Relaxed structures: P63/mmc Er(0001) on Fm-3m Th(111)

1 cell of Er(0001) on 1 of Th(111), with [2-1-10] along [10-1]; the film is strained by −0.5% and −0.5% in the plane and +0.5% along its normal. The learned potential PET-MAD placed the film on the substrate, for up to three pairs of terminations. DFT then relaxed up to 6 Å on each side of the interface, with the rest of the substrate held and the rest of the film rigid, and the same atoms of each slab alone.

The interface (Er5Th4), relaxed in r2SCAN+rVV10:
9
Lattice="3.551 0 0 -1.7755 3.0753 0 0 0 35.84" pbc="T T F"
Th 0 0.036 6.566
Th 1.775 1.033 9.317
Th -0.02 2.072 12.184
Th 0.001 0.041 15.08
Er 0.044 2.08 17.941
Er 0.046 0.035 20.683
Er 0.045 2.088 23.446
Er 0.045 0.035 26.346
Er 0.045 2.075 29.131

The slab of Fm-3m Th(111) alone (Th4), relaxed in r2SCAN+rVV10:
4
Lattice="3.551 0 0 -1.7755 3.0753 0 0 0 21.6" pbc="T T F"
Th 0 0.036 6.625
Th 1.775 1.033 9.376
Th -0.009 2.068 12.214
Th 0.009 0.015 15.052

The strained slab of P63/mmc Er(0001) alone (Er5), relaxed in r2SCAN+rVV10:
5
Lattice="3.551 0 0 -1.7755 3.0753 0 0 0 25.6" pbc="T T F"
Er 0.093 2.076 7.304
Er 0.066 0.043 10.022
Er 0.064 2.095 12.804
Er 0.065 0.042 15.704
Er 0.065 2.081 18.489
